Crystal record: Ag2Zn2InGaS6 (P1)

Ag2Zn2InGaS6 was built from AgZnGaS3 (Cm; itself a constructed crystal) by replacing 50% of the Ga by In in an ordered pattern.

We optimised the atoms and lattice with plane-wave r2SCAN in VASP. We then ran the hybrid HSE06 (VASP) on the result. For comparison we relaxed it with PBEsol (GPAW).

Computing times, on virtual CPUs of a shared AMD EPYC server
Method | k-points | One run
r2SCAN (VASP) | 5×5×4 | not given
PBEsol (GPAW) | 5×5×4 | 3.6 min on 8 CPUs
SCAN (GPAW) | 5×5×4 | 15 min on 8 CPUs
HSE06 (VASP) | 3×3×2 | not given
HSEsol (VASP) | 3×3×2 | not given
One run is the wall time to compute the 12-atom cell from scratch, at fixed geometry with those k-points, plus any analysis of its bands, orbitals and charges, which differs between methods.

The formation energy's elemental references include the S8 molecule. Optical values are for the mean permittivity over polarisations, from direct transitions, broadened by 0.1 eV or more, and lack excitons, local fields and phonons. They have a k-mesh of their own (8×8×6), which can leave them a few per cent off. For HSE06 they come from the transitions of r2SCAN, all moved by the difference between the direct gaps, which can jump by a few tenths of an eV where that gap changes its k-point or its bands. The onset of absorption is not the band gap. In tests on known crystals, it was typically 23% too low in PBEsol and 8% too low in r2SCAN, but 9% too high with the hybrid HSE06. In tests on transparent crystals, the index at 589 nm was typically 11% too high in PBEsol and 6% too high in r2SCAN, and 3 or 4% off with the hybrid HSE06.

The crystal is triclinic (P1). Its primitive cell in fractional coordinates:
a, b, c = 6.844, 6.844, 6.892 Å; α, β, γ = 79.5°, 100.65°, 60.4°
S 0.9365 0.7124 0.8605
S 0.4568 0.1846 0.3891
S 0.6249 0.4002 0.8881
S 0.0965 0.8968 0.4008
S 0.8092 0.5561 0.3702
S 0.3028 0.0398 0.8709
Zn 0.6625 0.6753 0.0037
Zn 0.1547 0.1688 0.5091
In 0.3412 0.3364 0.9987
Ga 0.8317 0.8345 0.4991
Ag 0.0079 0.9923 0.0117
Ag 0.4989 0.5098 0.4899

Property | r2SCAN | HSE06 | PBEsol
Band gap (eV) | 1.06 | 1.75 | 0.49
Formation energy (eV/atom) | −0.711 | n/a | −0.577
Volume per atom (Å³) | 21.78 | n/a | 21.35
Onset of strong absorption (10 per μm), in eV | 3.08 | 3.59 | 2.46
Reflectance at 589 nm (%) | 21.0 | 19.4 | 24.7
Refractive index at 589 nm | 2.68 | 2.57 | 2.95

In r2SCAN the gap is nearly direct in this ordered cell; the valence edge is mainly S p and Ag d. VdW-DF2 in the program VASP disagrees on the volume per atom, giving 24.29 Å³.

At 0 K, the machine-learned potential PET-OMAD-S finds no imaginary vibration at the zone centre.